Relaxed structures from a DFT study of Sn at the coincidence interface of Cu(111) with O-terminated α-Al2O3(0001)

They can include metastable forms and reference structures, such as a clean host or a free molecule. Learned potentials proposed many of the starting structures, and made any amorphous part.

A periodic cell (Al32Cu90O60), relaxed in r2SCAN with the first 33 atoms held:
182
Lattice="8.8491 2.1896 0 -6.3208 6.5688 0 -5.0566 1.4597 24.2337" pbc="T T T"
Al -5.668 4.018 20.464
Al -1.266 5.081 20.464
Al -8.868 7.306 20.464
Al -4.425 8.388 20.479
Al -0.605 2.545 20.688
Al 3.775 3.622 20.688
Al -3.803 5.859 20.688
Al 0.632 6.928 20.709
O 2.323 3.228 21.606
O -3.418 7.313 21.606
O -5.859 8.053 21.606
O -2.062 2.115 21.668
O -4.718 2.909 21.668
O -0.275 4.017 21.669
O -2.702 4.812 21.668
O -5.242 5.409 21.669
O -1.436 9.169 21.669
O 1.787 5.976 21.751
O -7.97 6.215 21.751
O -0.77 6.404 21.751
Cu -3.16 3.279 22.769
Cu 0.541 5.309 23.058
Cu -6.769 5.469 23.058
Cu -0.724 7.817 23.058
Cu -5.756 3.238 23.263
Cu -1.898 5.547 23.263
Cu -8.148 7.62 23.263
Cu -0.692 3.242 23.363
Cu 1.855 3.245 23.362
Cu -4.363 5.435 23.363
Cu -5.639 7.639 23.362
Cu -10.747 7.728 23.363
Cu -3.169 7.71 23.362
Cu -3.16 3.344 0.863
Cu 3.121 1.132 1.044
Cu 0.632 1.198 1.033
Cu 4.436 3.357 1.047
Cu -0.653 3.346 1.052
Cu 1.933 3.336 1.062
Cu 6.92 3.358 1.052
Cu -4.415 5.516 1.061
Cu -1.896 5.502 1.068
Cu 0.647 5.526 1.13
Cu 3.191 5.552 1.056
Cu -0.647 7.711 1.128
Cu 1.895 7.741 1.129
Cu -0.636 0.511 3.124
Cu -1.908 2.69 3.086
Cu 0.636 2.69 3.108
Cu 3.168 2.67 3.105
Cu 5.691 2.677 3.123
Cu -3.167 4.849 3.102
Cu -0.638 4.864 3.133
Cu 1.917 4.868 3.132
Cu 4.447 4.867 3.085
Cu -1.914 7.043 3.127
Cu -4.437 7.062 3.1
Cu 3.171 7.056 3.135
Cu 0.635 7.057 3.158
Cu -0.628 2.015 5.178
Cu 1.9 2.014 5.175
Cu 4.42 2.008 5.159
Cu -4.416 4.182 5.182
Cu -1.898 4.19 5.179
Cu 0.628 4.2 5.173
Cu 3.16 4.205 5.161
Cu 5.701 4.192 5.163
Cu -5.673 6.401 5.166
Cu -3.164 6.378 5.162
Cu -0.634 6.386 5.174
Cu 1.917 6.396 5.182
Cu 0.639 8.581 5.181
Cu -3.15 3.489 7.244
Cu 1.871 3.546 7.232
Cu 4.393 3.546 7.181
Cu -4.408 5.698 7.218
Cu -1.883 5.713 7.22
Cu 0.671 5.738 7.195
Cu -3.146 7.883 7.222
Cu -0.657 7.906 7.204
Cu 1.941 7.947 7.212
Cu -1.882 1.332 7.252
Cu 0.642 1.352 7.258
Cu -0.632 3.512 7.256
Cu 3.166 5.729 7.268
Cu 3.112 2.803 9.2
Cu 5.575 2.899 9.176
Cu -3.113 4.983 9.237
Cu -0.507 5.071 9.187
Cu -4.415 7.166 9.242
Cu 0.666 7.345 9.163
Cu -5.675 5.108 9.329
Cu 4.412 5.053 9.348
Cu -1.909 2.871 9.382
Cu 0.652 2.87 9.372
Cu 1.91 5.075 9.366
Cu -1.867 7.17 9.429
Cu -6.959 7.287 9.392
Cu 2.011 1.872 11.226
Cu -1.569 4.823 11.208
Cu 0.193 8.891 11.178
Cu 4.068 3.473 11.258
Cu -3.897 5.851 11.299
Cu 3.154 5.943 11.274
Cu 0.393 6.391 11.252
Cu -0.66 2.313 11.374
Cu -3.216 3.142 11.724
Cu 1.267 4.226 11.73
Cu -6.274 6.413 11.729
Cu -1.893 7.574 11.857
O -2.007 2.083 12.814
O 2.437 3.134 12.789
O -0.33 3.898 12.783
O -2.745 4.79 12.808
O 4.109 4.984 12.829
O -5.163 5.338 12.828
O 1.695 5.875 12.783
O -3.495 7.175 12.823
O -5.904 8.067 12.825
O 0.98 8.28 12.829
O -1.454 9.18 12.839
O -0.731 6.448 12.856
Al -5.695 3.953 13.843
Al -1.264 5.044 13.83
Al -8.826 7.256 13.826
Al -4.437 8.338 13.837
Al -0.633 2.509 14.066
Al 3.794 3.588 14.063
Al -3.794 5.782 14.069
Al 0.638 6.888 14.054
O -3.519 1.704 15.044
O 0.902 2.802 15.042
O 2.776 4.781 15.044
O -6.685 4.982 15.044
O 0.119 5.415 15.044
O -2.257 6.08 15.044
O -0.375 8.075 15.048
O -3.048 8.698 15.044
O -1.644 3.694 15.05
O -4.312 4.32 15.05
O -4.808 6.974 15.052
O -7.467 7.612 15.056
Al -3.159 3.242 15.936
Al 1.262 4.339 15.938
Al -6.321 6.526 15.939
Al -1.89 7.625 15.934
Al -5.689 3.977 16.401
Al -1.263 5.078 16.395
Al -8.846 7.264 16.393
Al -4.423 8.358 16.398
O 2.241 3.341 17.246
O -3.253 7.291 17.246
O -5.936 7.888 17.248
O -2.184 2.243 17.254
O -4.522 2.913 17.253
O -0.1 4.016 17.256
O -2.774 4.606 17.252
O -5.349 5.522 17.256
O 1.651 5.703 17.262
O -7.685 6.197 17.263
O -0.915 6.62 17.261
O -1.503 8.983 17.253
Al -0.63 2.529 18.129
Al 3.792 3.621 18.129
Al -3.793 5.815 18.129
Al 0.633 6.908 18.142
Al -3.159 3.265 18.59
Al 1.268 4.358 18.599
Al -6.32 6.555 18.599
Al -1.899 7.643 18.597
O 0.749 2.856 19.432
O -4.757 6.862 19.431
O -2.943 8.848 19.433
O -3.678 1.774 19.461
O -1.606 3.572 19.461
O -4.195 4.465 19.461
O 2.822 4.688 19.458
O -6.837 5.065 19.489
O 0.235 5.557 19.489
O -2.396 6.139 19.458
O -7.377 7.741 19.459
O -0.348 7.948 19.489

A periodic cell (Al32Cu90O60Sn), relaxed in r2SCAN with the first 33 atoms held:
183
Lattice="8.8491 2.1896 0 -6.3208 6.5688 0 -5.0566 1.4597 24.2337" pbc="T T T"
Al -5.668 4.018 20.464
Al -1.266 5.081 20.464
Al -8.868 7.306 20.464
Al -4.425 8.388 20.479
Al -0.605 2.545 20.688
Al 3.775 3.622 20.688
Al -3.803 5.859 20.688
Al 0.632 6.928 20.709
O 2.323 3.228 21.606
O -3.418 7.313 21.606
O -5.859 8.053 21.606
O -2.062 2.115 21.668
O -4.718 2.909 21.668
O -0.275 4.017 21.669
O -2.702 4.812 21.668
O -5.242 5.409 21.669
O -1.436 9.169 21.669
O 1.787 5.976 21.751
O -7.97 6.215 21.751
O -0.77 6.404 21.751
Cu -3.16 3.279 22.769
Cu 0.541 5.309 23.058
Cu -6.769 5.469 23.058
Cu -0.724 7.817 23.058
Cu -5.756 3.238 23.263
Cu -1.898 5.547 23.263
Cu -8.148 7.62 23.263
Cu -0.692 3.242 23.363
Cu 1.855 3.245 23.362
Cu -4.363 5.435 23.363
Cu -5.639 7.639 23.362
Cu -10.747 7.728 23.363
Cu -3.169 7.71 23.362
Cu -3.169 3.346 0.846
Cu 3.11 1.13 1.029
Cu 0.625 1.201 1.017
Cu -0.662 3.348 1.033
Cu 1.931 3.333 1.047
Cu 4.43 3.358 1.033
Cu 6.909 3.359 1.036
Cu -4.426 5.514 1.047
Cu 3.184 5.553 1.041
Cu -1.904 5.501 1.056
Cu 0.641 5.525 1.118
Cu -0.657 7.709 1.12
Cu 1.883 7.742 1.115
Cu -1.928 2.699 3.046
Cu -0.654 0.514 3.09
Cu 0.623 2.694 3.07
Cu 3.163 2.669 3.077
Cu 5.675 2.681 3.1
Cu -3.189 4.858 3.074
Cu -0.65 4.867 3.105
Cu 1.912 4.866 3.104
Cu 4.435 4.874 3.054
Cu -1.933 7.043 3.11
Cu -4.458 7.062 3.074
Cu 0.617 7.054 3.138
Cu 3.146 7.058 3.105
Cu -0.655 2.025 5.107
Cu 1.885 2.018 5.114
Cu 4.412 2.01 5.141
Cu -4.453 4.2 5.134
Cu -1.934 4.211 5.117
Cu 0.621 4.204 5.122
Cu 3.163 4.199 5.123
Cu 5.674 4.209 5.118
Cu -5.712 6.396 5.128
Cu -3.2 6.394 5.137
Cu 0.613 8.579 5.137
Cu -0.661 6.383 5.153
Cu 1.884 6.383 5.152
Cu -1.929 1.333 7.149
Cu 0.621 1.351 7.148
Cu -0.677 3.552 7.125
Cu -3.203 3.541 7.164
Cu 1.886 3.544 7.155
Cu 4.404 3.537 7.176
Cu -4.451 5.714 7.192
Cu -1.955 5.738 7.187
Cu 0.614 5.722 7.18
Cu 3.137 5.709 7.204
Cu -3.171 7.93 7.184
Cu -0.659 7.896 7.19
Cu 1.881 7.899 7.163
Cu -1.947 2.848 9.143
Cu 0.584 2.965 9.121
Cu -6.998 7.202 9.145
Cu 5.611 2.839 9.221
Cu -5.705 5.044 9.231
Cu -0.682 5.123 9.171
Cu -4.371 7.203 9.189
Cu 0.61 7.296 9.233
Cu 3.097 2.892 9.253
Cu -3.151 4.995 9.302
Cu 4.412 5.044 9.251
Cu 1.835 5.072 9.278
Cu -1.909 7.263 9.314
Cu -1.95 1.409 11.101
Cu -0.873 3.735 11.097
Sn 0.615 1.549 11.199
Cu -4.403 5.781 11.246
Cu 3.143 5.768 11.192
Cu 0.435 5.97 11.197
Cu 4.38 3.653 11.266
Cu -6.835 5.75 11.379
Cu -2.044 5.916 11.372
Cu -3.117 8.174 11.358
Cu -0.638 8.058 11.468
Cu -3.183 3.432 11.737
Cu 1.439 4.021 11.764
O 1.702 5.851 12.738
O -2.01 2.132 12.848
O 4.12 4.979 12.808
O -0.74 6.446 12.791
O 0.924 8.29 12.85
O 2.498 3.024 12.855
O -0.221 3.874 12.893
O -2.712 4.813 12.884
O -5.229 5.363 12.869
O -3.466 7.12 12.866
O -1.466 9.15 12.85
O -5.918 7.955 13.095
Al -5.697 3.945 13.824
Al -1.218 5.048 13.843
Al -8.836 7.282 13.836
Al -4.386 8.281 13.927
Al -0.613 2.507 14.11
Al 3.803 3.571 14.079
Al -3.798 5.764 14.088
Al 0.63 6.901 14.057
O 2.774 4.775 15.031
O -6.685 4.976 15.043
O 0.138 5.428 15.048
O -3.523 1.706 15.057
O 0.924 2.784 15.107
O -1.628 3.695 15.075
O -4.313 4.299 15.052
O -2.238 6.072 15.063
O -4.766 6.944 15.136
O -7.481 7.612 15.092
O -0.378 8.075 15.055
O -3.026 8.697 15.099
Al -3.152 3.24 15.945
Al -6.319 6.52 15.949
Al 1.272 4.336 15.95
Al -1.879 7.612 15.953
Al -5.684 3.974 16.396
Al -1.262 5.075 16.405
Al -8.843 7.26 16.405
Al -4.416 8.355 16.447
O -2.184 2.242 17.267
O -4.521 2.911 17.257
O 2.248 3.345 17.273
O -0.095 4.019 17.269
O -2.773 4.604 17.262
O -5.352 5.51 17.27
O 1.658 5.701 17.265
O -7.683 6.192 17.274
O -0.908 6.614 17.275
O -3.241 7.289 17.28
O -5.936 7.881 17.276
O -1.492 8.979 17.273
Al -0.629 2.53 18.136
Al 3.802 3.62 18.137
Al -3.794 5.81 18.136
Al 0.639 6.903 18.146
Al -3.158 3.265 18.594
Al 1.274 4.357 18.606
Al -6.321 6.553 18.606
Al -1.896 7.64 18.609
O 0.75 2.856 19.44
O -4.757 6.86 19.44
O -2.94 8.848 19.444
O -3.676 1.775 19.468
O -1.605 3.571 19.466
O -4.193 4.463 19.468
O 2.825 4.69 19.466
O -6.836 5.064 19.496
O 0.238 5.555 19.495
O -2.394 6.136 19.469
O -7.378 7.74 19.468
O -0.347 7.946 19.497

A periodic cell (Al32Cu90O60), relaxed in r2SCAN with the first 33 atoms held:
182
Lattice="8.8491 2.1896 0 -6.3208 6.5688 0 -5.0566 1.4597 24.2337" pbc="T T T"
Al -5.668 4.018 20.464
Al -1.266 5.081 20.464
Al -8.868 7.306 20.464
Al -4.425 8.388 20.479
Al -0.605 2.545 20.688
Al 3.775 3.622 20.688
Al -3.803 5.859 20.688
Al 0.632 6.928 20.709
O 2.323 3.228 21.606
O -3.418 7.313 21.606
O -5.859 8.053 21.606
O -2.062 2.115 21.668
O -4.718 2.909 21.668
O -0.275 4.017 21.669
O -2.702 4.812 21.668
O -5.242 5.409 21.669
O -1.436 9.169 21.669
O 1.787 5.976 21.751
O -7.97 6.215 21.751
O -0.77 6.404 21.751
Cu -3.16 3.279 22.769
Cu 0.541 5.309 23.058
Cu -6.769 5.469 23.058
Cu -0.724 7.817 23.058
Cu -5.756 3.238 23.263
Cu -1.898 5.547 23.263
Cu -8.148 7.62 23.263
Cu -0.692 3.242 23.363
Cu 1.855 3.245 23.362
Cu -4.363 5.435 23.363
Cu -5.639 7.639 23.362
Cu -10.747 7.728 23.363
Cu -3.169 7.71 23.362
Cu -3.161 3.34 0.863
Cu 3.12 1.128 1.043
Cu 0.63 1.194 1.034
Cu 4.435 3.353 1.048
Cu -0.655 3.342 1.052
Cu 1.931 3.332 1.062
Cu 6.919 3.355 1.052
Cu -4.417 5.512 1.061
Cu -1.898 5.498 1.067
Cu 0.645 5.522 1.129
Cu 3.189 5.548 1.056
Cu -0.648 7.707 1.128
Cu 1.894 7.738 1.129
Cu -0.639 0.503 3.125
Cu -1.911 2.682 3.086
Cu 0.633 2.682 3.108
Cu 3.165 2.662 3.104
Cu 5.688 2.669 3.123
Cu -3.17 4.84 3.101
Cu -0.641 4.856 3.133
Cu 1.914 4.86 3.132
Cu 4.444 4.859 3.085
Cu -1.917 7.034 3.127
Cu 3.168 7.048 3.135
Cu -4.44 7.054 3.1
Cu 0.632 7.049 3.158
Cu -0.633 2.003 5.178
Cu 1.895 2.003 5.175
Cu 4.416 1.996 5.158
Cu -4.42 4.171 5.181
Cu -1.902 4.179 5.178
Cu 0.624 4.189 5.173
Cu 3.155 4.194 5.16
Cu 5.697 4.18 5.163
Cu -5.677 6.389 5.166
Cu -3.168 6.366 5.161
Cu -0.638 6.375 5.173
Cu 1.913 6.385 5.182
Cu 0.635 8.57 5.181
Cu -3.155 3.477 7.244
Cu 1.866 3.533 7.232
Cu 4.387 3.533 7.181
Cu -4.413 5.685 7.218
Cu -1.887 5.699 7.22
Cu 0.666 5.725 7.195
Cu -3.15 7.87 7.222
Cu -0.663 7.893 7.203
Cu 1.936 7.934 7.211
Cu -1.887 1.319 7.253
Cu 0.637 1.339 7.258
Cu -0.637 3.499 7.256
Cu 3.162 5.716 7.267
Cu 3.107 2.788 9.201
Cu 5.568 2.885 9.176
Cu -3.119 4.968 9.238
Cu -0.51 5.056 9.187
Cu -4.42 7.153 9.243
Cu 0.661 7.332 9.161
Cu 4.407 5.04 9.347
Cu -5.681 5.095 9.327
Cu -1.914 2.858 9.382
Cu 0.648 2.857 9.371
Cu 1.906 5.062 9.366
Cu -1.872 7.154 9.429
Cu -6.964 7.274 9.391
Cu 2.003 1.861 11.226
Cu -1.572 4.817 11.208
Cu 0.19 8.884 11.179
Cu 4.059 3.466 11.259
Cu -3.898 5.843 11.3
Cu 3.151 5.933 11.273
Cu 0.391 6.383 11.252
Cu -0.665 2.305 11.373
Cu -3.218 3.134 11.721
Cu 1.265 4.219 11.73
Cu -6.275 6.409 11.729
Cu -1.894 7.569 11.856
O -2.007 2.081 12.815
O 2.437 3.13 12.789
O -0.331 3.895 12.782
O -2.746 4.786 12.808
O 4.108 4.981 12.83
O -5.164 5.335 12.827
O 1.694 5.871 12.782
O -3.496 7.171 12.824
O -5.904 8.065 12.824
O 0.98 8.278 12.83
O -1.454 9.176 12.839
O -0.732 6.445 12.856
Al -5.695 3.95 13.842
Al -1.264 5.041 13.83
Al -8.827 7.254 13.826
Al -4.437 8.335 13.837
Al -0.633 2.506 14.065
Al 3.794 3.586 14.062
Al -3.794 5.779 14.069
Al 0.637 6.885 14.054
O -3.519 1.702 15.043
O 0.902 2.8 15.042
O 2.776 4.779 15.044
O -6.685 4.98 15.044
O 0.118 5.413 15.043
O -2.257 6.078 15.044
O -0.375 8.073 15.048
O -3.048 8.696 15.044
O -1.644 3.692 15.05
O -4.313 4.318 15.05
O -4.808 6.972 15.052
O -7.468 7.61 15.056
Al -3.159 3.24 15.935
Al 1.262 4.337 15.938
Al -6.321 6.524 15.939
Al -1.89 7.622 15.934
Al -5.689 3.976 16.401
Al -1.263 5.076 16.395
Al -8.846 7.262 16.393
Al -4.423 8.356 16.398
O 2.241 3.34 17.246
O -3.253 7.29 17.246
O -5.936 7.887 17.248
O -2.184 2.241 17.254
O -4.522 2.912 17.253
O -0.1 4.014 17.256
O -2.774 4.605 17.252
O -5.349 5.52 17.256
O 1.651 5.702 17.262
O -7.685 6.196 17.263
O -0.916 6.619 17.261
O -1.503 8.982 17.254
Al -0.63 2.528 18.129
Al 3.792 3.62 18.129
Al -3.793 5.814 18.129
Al 0.632 6.907 18.142
Al -3.159 3.265 18.59
Al 1.268 4.357 18.599
Al -6.32 6.554 18.599
Al -1.899 7.642 18.597
O 0.749 2.855 19.432
O -4.757 6.862 19.431
O -2.943 8.848 19.433
O -3.678 1.773 19.461
O -1.606 3.571 19.461
O -4.195 4.464 19.461
O 2.822 4.688 19.457
O -6.837 5.064 19.489
O 0.235 5.556 19.489
O -2.396 6.138 19.458
O -7.377 7.741 19.459
O -0.349 7.947 19.488

A periodic cell (Al32Cu89O60Sn), relaxed in r2SCAN with the first 33 atoms held:
182
Lattice="8.8491 2.1896 0 -6.3208 6.5688 0 -5.0566 1.4597 24.2337" pbc="T T T"
Al -5.668 4.018 20.464
Al -1.266 5.081 20.464
Al -8.868 7.306 20.464
Al -4.425 8.388 20.479
Al -0.605 2.545 20.688
Al 3.775 3.622 20.688
Al -3.803 5.859 20.688
Al 0.632 6.928 20.709
O 2.323 3.228 21.606
O -3.418 7.313 21.606
O -5.859 8.053 21.606
O -2.062 2.115 21.668
O -4.718 2.909 21.668
O -0.275 4.017 21.669
O -2.702 4.812 21.668
O -5.242 5.409 21.669
O -1.436 9.169 21.669
O 1.787 5.976 21.751
O -7.97 6.215 21.751
O -0.77 6.404 21.751
Cu -3.16 3.279 22.769
Cu 0.541 5.309 23.058
Cu -6.769 5.469 23.058
Cu -0.724 7.817 23.058
Cu -5.756 3.238 23.263
Cu -1.898 5.547 23.263
Cu -8.148 7.62 23.263
Cu -0.692 3.242 23.363
Cu 1.855 3.245 23.362
Cu -4.363 5.435 23.363
Cu -5.639 7.639 23.362
Cu -10.747 7.728 23.363
Cu -3.169 7.71 23.362
Cu -3.161 3.276 0.86
Cu 0.625 1.13 1.043
Cu 3.123 1.058 1.043
Cu 1.937 3.256 1.041
Cu -0.654 3.283 1.051
Cu 4.439 3.29 1.051
Cu 6.921 3.293 1.058
Cu -4.421 5.444 1.05
Cu -1.896 5.432 1.06
Cu 0.648 5.46 1.132
Cu 3.189 5.482 1.058
Cu -0.647 7.644 1.135
Cu 1.89 7.673 1.133
Cu -0.639 0.379 3.129
Cu 3.176 2.528 3.092
Cu 5.697 2.547 3.139
Cu -1.903 2.566 3.087
Cu 0.638 2.561 3.09
Cu -3.171 4.714 3.088
Cu -0.636 4.738 3.136
Cu 1.923 4.722 3.125
Cu 4.453 4.733 3.083
Cu -4.443 6.915 3.093
Cu -1.915 6.905 3.135
Cu 3.16 6.912 3.13
Cu 0.632 6.921 3.175
Cu 1.903 1.809 5.13
Cu -0.625 1.831 5.159
Cu 4.442 1.814 5.175
Cu -4.424 3.981 5.17
Cu -1.908 4.021 5.172
Cu 0.631 4.008 5.163
Cu 3.193 3.989 5.151
Cu 5.721 4.011 5.173
Cu -5.693 6.167 5.157
Cu -3.179 6.184 5.167
Cu -0.644 6.199 5.206
Cu 1.899 6.165 5.195
Cu 0.651 8.384 5.204
Cu 0.655 1.015 7.153
Cu -3.16 3.274 7.246
Cu -0.674 3.301 7.21
Cu 1.909 3.282 7.159
Cu 4.479 3.291 7.222
Cu -4.426 5.415 7.229
Cu 1.91 7.591 7.249
Cu -3.134 7.666 7.194
Cu -1.858 1.071 7.262
Cu 3.156 5.429 7.25
Cu -1.92 5.494 7.266
Cu 0.597 5.463 7.251
Cu -0.604 7.674 7.264
Cu 3.208 2.643 9.209
Cu -4.247 6.826 9.242
Sn 0.592 2.411 9.349
Cu -1.997 2.494 9.335
Cu -3.105 4.711 9.331
Cu 1.8 4.762 9.299
Cu 4.387 4.768 9.326
Cu -6.894 6.725 9.313
Cu -1.832 7.052 9.316
Cu 5.718 2.585 9.362
Cu -5.636 4.666 9.36
Cu -0.718 4.783 9.365
Cu 0.625 6.913 9.364
Cu -1.09 1.162 11.415
Cu -1.742 3.674 11.439
Cu 5.316 4.02 11.424
Cu -4.218 4.311 11.431
Cu 2.863 4.721 11.406
Cu 0.342 5.502 11.426
Cu -2.427 6.121 11.397
Cu 2.047 7.397 11.428
Cu -0.499 7.908 11.436
Cu -5.04 6.895 11.475
Cu -2.833 8.593 11.467
Cu 0.941 3.181 11.61
O 0.423 1.6 12.803
O -2.033 2.158 12.833
O 4.863 2.641 12.826
O -4.685 2.871 12.845
O 2.455 3.224 12.832
O -2.757 4.822 12.845
O -5.201 5.416 12.828
O 1.692 5.926 12.813
O -0.766 6.514 12.812
O -3.484 7.229 12.791
O 0.969 8.347 12.808
O -0.312 3.986 12.861
Al -5.695 4.004 13.834
Al -1.276 5.125 13.841
Al -8.839 7.293 13.832
Al -4.419 8.386 13.834
Al -0.636 2.563 14.069
Al 3.808 3.643 14.067
Al -3.804 5.828 14.058
Al 0.631 6.929 14.054
O 0.904 2.839 15.044
O 2.779 4.827 15.048
O -6.69 5.024 15.047
O -2.268 6.128 15.047
O -4.809 7.018 15.038
O -7.467 7.65 15.043
O -0.377 8.113 15.047
O -3.042 8.739 15.044
O -3.518 1.74 15.052
O -1.649 3.741 15.057
O -4.316 4.365 15.052
O 0.11 5.469 15.054
Al -3.162 3.282 15.934
Al 1.261 4.378 15.933
Al -6.321 6.562 15.932
Al -1.892 7.661 15.935
Al -5.691 4.008 16.397
Al -1.266 5.107 16.4
Al -8.846 7.295 16.397
Al -4.424 8.391 16.395
O 2.241 3.369 17.245
O -3.257 7.318 17.246
O -5.937 7.913 17.244
O -2.184 2.27 17.254
O -4.524 2.94 17.253
O -0.1 4.041 17.256
O -2.775 4.632 17.255
O -5.35 5.55 17.254
O 1.651 5.729 17.264
O -7.687 6.223 17.262
O -0.918 6.647 17.264
O -1.502 9.008 17.255
Al -0.629 2.55 18.129
Al 3.791 3.643 18.129
Al -3.795 5.838 18.129
Al 0.632 6.93 18.142
Al -3.16 3.28 18.59
Al 1.268 4.372 18.597
Al -6.321 6.568 18.597
Al -1.9 7.657 18.598
O 0.749 2.866 19.432
O -4.758 6.872 19.432
O -2.945 8.858 19.432
O -3.677 1.784 19.462
O -1.607 3.579 19.462
O -4.198 4.475 19.462
O 2.821 4.696 19.459
O -6.837 5.075 19.489
O 0.233 5.566 19.49
O -2.396 6.149 19.459
O -7.378 7.751 19.458
O -0.349 7.956 19.489

A slab (Al32Cu89O60Sn), relaxed in r2SCAN with the first 33 atoms held:
182
Lattice="8.8491 2.1896 0 -6.3208 6.5688 0 0 0 36.83" pbc="T T F"
Al 1.896 1.819 15.084
Al 6.302 2.927 15.069
Al -1.266 5.081 15.069
Al 3.181 6.208 15.069
Al -0.605 2.545 15.293
Al 3.775 3.622 15.293
Al -3.803 5.859 15.293
Al 0.632 6.928 15.314
O 2.903 0.744 16.211
O 0.462 1.484 16.211
O 2.323 3.228 16.211
O 4.885 2.6 16.274
O -0.275 4.017 16.274
O 6.787 4.305 16.273
O -2.702 4.812 16.273
O 4.131 5.099 16.273
O 3.607 7.599 16.274
O 7.2 1.836 16.356
O 1.787 5.976 16.356
O -0.77 6.404 16.356
Cu 5.689 5.469 17.374
Cu 0.541 5.309 17.663
Cu 2.08 7.659 17.663
Cu -0.724 7.817 17.663
Cu 7.022 3.241 17.867
Cu 3.093 5.428 17.867
Cu -1.898 5.547 17.867
Cu 0.682 1.07 17.967
Cu 3.152 1.141 17.967
Cu -0.692 3.242 17.968
Cu 1.855 3.245 17.967
Cu 4.423 3.349 17.968
Cu -4.363 5.435 17.968
Sn 0.468 6.906 5.84
O 3.98 6.155 6.87
O -3.52 3.75 6.955
O 0.85 1.244 7.235
O 7.062 1.806 7.327
O -1.496 2.256 7.311
O -0.623 3.514 7.329
O -4.149 7.012 7.319
O 4.553 2.771 7.423
O 3.114 3.333 7.414
O 1.561 5.983 7.401
O -0.855 6.427 7.39
O -2.928 4.939 7.451
Al 2.077 1.985 8.244
Al 6.334 3.056 8.23
Al -1.288 5.002 8.266
Al 2.97 6.153 8.352
Al 0.491 6.976 8.582
Al -3.833 5.912 8.8
Al -0.557 2.495 8.859
Al 3.872 3.583 9.021
O 1.021 2.89 9.513
O 5.889 1.615 9.63
O 7.702 3.238 9.644
O -1.645 3.728 9.649
O 5.426 4.036 9.572
O 2.791 4.831 9.627
O 0.094 5.424 9.6
O -2.264 6.117 9.624
O 4.481 6.544 9.55
O 2.146 7.235 9.588
O 1.489 0.465 9.736
O 3.278 2.089 9.673
Al -3.155 3.339 10.547
Al 1.248 4.398 10.533
Al 2.515 8.731 10.547
Al -1.859 7.62 10.563
Al -1.249 5.107 10.936
Al 1.901 1.777 10.99
Al 6.342 2.904 10.96
Al 3.148 6.223 10.969
O 0.371 1.358 11.836
O 4.818 2.459 11.822
O 2.247 3.362 11.801
O -0.098 4.025 11.818
O 6.66 4.461 11.834
O -2.774 4.645 11.824
O 4.32 5.131 11.8
O 1.649 5.73 11.83
O -0.904 6.636 11.845
O -3.239 7.31 11.864
O 3.5 7.732 11.853
O 1.163 8.403 11.853
Al -0.638 2.551 12.733
Al 3.79 3.645 12.727
Al -3.791 5.834 12.741
Al 0.635 6.925 12.747
Al -0.003 0.002 13.207
Al 1.267 4.366 13.195
Al 5.692 5.465 13.19
Al -1.902 7.655 13.21
O -1.063 1.185 14.05
O 3.374 2.295 14.02
O 0.749 2.864 14.019
O -1.603 3.583 14.044
O 5.169 3.972 14.045
O -4.198 4.471 14.045
O 2.825 4.699 14.033
O -4.757 6.871 14.025
O 0.233 5.564 14.072
O -2.394 6.143 14.053
O 2.011 7.26 14.079
O -0.347 7.956 14.076
Cu 0.632 6.928 19.707
Cu -1.931 2.525 19.895
Cu 5.696 2.534 19.899
Cu 8.22 2.516 19.904
Cu -3.122 4.725 19.896
Cu -0.62 4.753 19.901
Cu 1.864 4.754 19.904
Cu 4.419 4.782 19.892
Cu -1.867 6.948 19.904
Cu 3.142 6.932 19.899
Cu 0.617 2.539 19.976
Cu 3.158 2.567 19.976
Cu -4.407 6.921 19.977
Cu 6.942 1.798 21.939
Cu -0.615 6.196 21.942
Cu 1.882 6.211 21.94
Cu -0.653 1.801 21.986
Cu 1.893 1.816 22.015
Cu 4.424 1.816 21.985
Cu -1.89 3.994 21.964
Cu 0.629 4.006 21.992
Cu 3.15 4.028 21.982
Cu 5.668 4.006 21.96
Cu -5.693 6.195 21.987
Cu -3.137 6.192 21.989
Cu 4.431 6.21 21.96
Cu 0.617 1.089 24.045
Cu -0.64 3.273 24.049
Cu 4.408 3.271 24.038
Cu 6.93 3.268 24.027
Cu -4.423 5.47 24.037
Cu -1.892 5.456 24.037
Cu 0.63 5.462 24.03
Cu 3.157 5.476 24.02
Cu 5.685 5.464 24.035
Cu -0.641 7.641 24.024
Cu 1.883 7.655 24.025
Cu 3.154 1.089 24.052
Cu 1.897 3.277 24.053
Cu -1.896 2.539 26.111
Cu 3.15 2.54 26.145
Cu 5.665 2.515 26.084
Cu 8.203 2.548 26.086
Cu 0.637 2.562 26.102
Cu -3.173 4.72 26.112
Cu -0.644 4.74 26.118
Cu 1.913 4.736 26.089
Cu 4.422 4.708 26.083
Cu -4.453 6.94 26.095
Cu -1.931 6.92 26.095
Cu 0.612 6.919 26.083
Cu 3.154 6.917 26.081
Cu -0.553 1.834 28.143
Cu 6.976 1.844 28.125
Cu 5.724 3.916 28.121
Cu 0.67 4.081 28.139
Cu -5.697 6.126 28.124
Cu 4.388 6.086 28.134
Cu -3.276 6.179 28.131
Cu 1.826 6.205 28.12
Cu -0.723 6.255 28.144
Cu 4.358 1.787 28.234
Cu 1.888 1.856 28.241
Cu -1.906 3.997 28.202
Cu 3.19 3.962 28.232
Cu 0.901 0.734 30.17
Cu 5.802 1.495 30.171
Cu 0.243 3.054 30.193
Cu 7.228 3.536 30.219
Cu 5.005 4.747 30.183
Cu -4.375 5.037 30.223
Cu 2.67 5.343 30.169
Cu 0.198 5.574 30.231
Cu -2.204 6.338 30.194
Cu 1.868 7.635 30.196
Cu -1.944 3.979 30.602
